Relaxed structures from a DFT study of perovskite CaZrO3; (110) film at 0% biaxial strain

They can include metastable forms, forms that only their symmetry keeps from distorting, and reference structures, such as a clean host or a free molecule. Many lattices were held, and may come from another functional. Learned potentials proposed many of the starting structures, and made any amorphous part.

A crystal, started in the perovskite structure (CaZrO3), loosely relaxed in PBEsol while clamped as a (110) film:
{"group": "Pnma", "cell": {"a": 5.707, "b": 7.982, "c": 5.644}, "sites": [["Ca", "4c", 0.0476, 0.25, 0.4879], ["O", "4c", 0.0417, 0.75, 0.1082], ["O", "8d", 0.2003, 0.5574, 0.6996], ["Zr", "4a", 0, 0, 0]]}

A crystal, started in the perovskite structure (CaZrO3), loosely relaxed in PBEsol while clamped as a (110) film:
{"group": "Pnma", "cell": {"a": 5.644, "b": 7.982, "c": 5.593}, "sites": [["Ca", "4c", 0.0486, 0.75, 0.5122], ["O", "4c", 0.0417, 0.25, 0.8913], ["O", "8d", 0.1983, 0.0582, 0.3026], ["Zr", "4a", 0, 0, 0]]}

A crystal, started in the perovskite structure (CaZrO3), relaxed in PBEsol while clamped as a (110) film:
{"group": "P-1", "cell": {"a": 5.599, "b": 5.695, "c": 7.973, "alpha": 90.68, "beta": 90.69, "gamma": 90.06}, "sites": [["Ca", "2i", 0.0127, 0.4508, 0.2482], ["Ca", "2i", 0.487, 0.9507, 0.2508], ["O", "2i", 0.1091, 0.9581, 0.7504], ["O", "2i", 0.1982, 0.6996, 0.0572], ["O", "2i", 0.1986, 0.6998, 0.4411], ["O", "2i", 0.3014, 0.1986, 0.4423], ["O", "2i", 0.3019, 0.2007, 0.0588], ["O", "2i", 0.3909, 0.4577, 0.7493], ["Zr", "1a", 0, 0, 0], ["Zr", "1b", 0, 0, 0.5], ["Zr", "1e", 0.5, 0.5, 0], ["Zr", "1h", 0.5, 0.5, 0.5]]}

A crystal, started in the perovskite structure (CaZrO3), relaxed in r2SCAN+rVV10 while clamped as a (110) film:
{"group": "P-1", "cell": {"a": 5.612, "b": 5.707, "c": 7.989, "alpha": 90.67, "beta": 90.69, "gamma": 90.07}, "sites": [["Ca", "2i", 0.0122, 0.4506, 0.2483], ["Ca", "2i", 0.4875, 0.9506, 0.2507], ["O", "2i", 0.1085, 0.9585, 0.7504], ["O", "2i", 0.1975, 0.6991, 0.0566], ["O", "2i", 0.1979, 0.6993, 0.4418], ["O", "2i", 0.3021, 0.1982, 0.4429], ["O", "2i", 0.3026, 0.2001, 0.0582], ["O", "2i", 0.3915, 0.4581, 0.7493], ["Zr", "1a", 0, 0, 0], ["Zr", "1b", 0, 0, 0.5], ["Zr", "1e", 0.5, 0.5, 0], ["Zr", "1h", 0.5, 0.5, 0.5]]}

A crystal, started in the perovskite structure (CaZrO3), relaxed in LDA while clamped as a (110) film:
{"group": "P-1", "cell": {"a": 5.546, "b": 5.647, "c": 7.895, "alpha": 90.72, "beta": 90.74, "gamma": 90.09}, "sites": [["Ca", "2i", 0.0137, 0.4486, 0.2479], ["Ca", "2i", 0.4859, 0.9486, 0.2509], ["O", "2i", 0.1125, 0.9562, 0.7505], ["O", "2i", 0.1973, 0.6988, 0.0589], ["O", "2i", 0.1981, 0.6994, 0.439], ["O", "2i", 0.3019, 0.198, 0.4403], ["O", "2i", 0.3028, 0.2001, 0.0609], ["O", "2i", 0.3875, 0.4558, 0.7492], ["Zr", "1a", 0, 0, 0], ["Zr", "1b", 0, 0, 0.5], ["Zr", "1e", 0.5, 0.5, 0], ["Zr", "1h", 0.5, 0.5, 0.5]]}
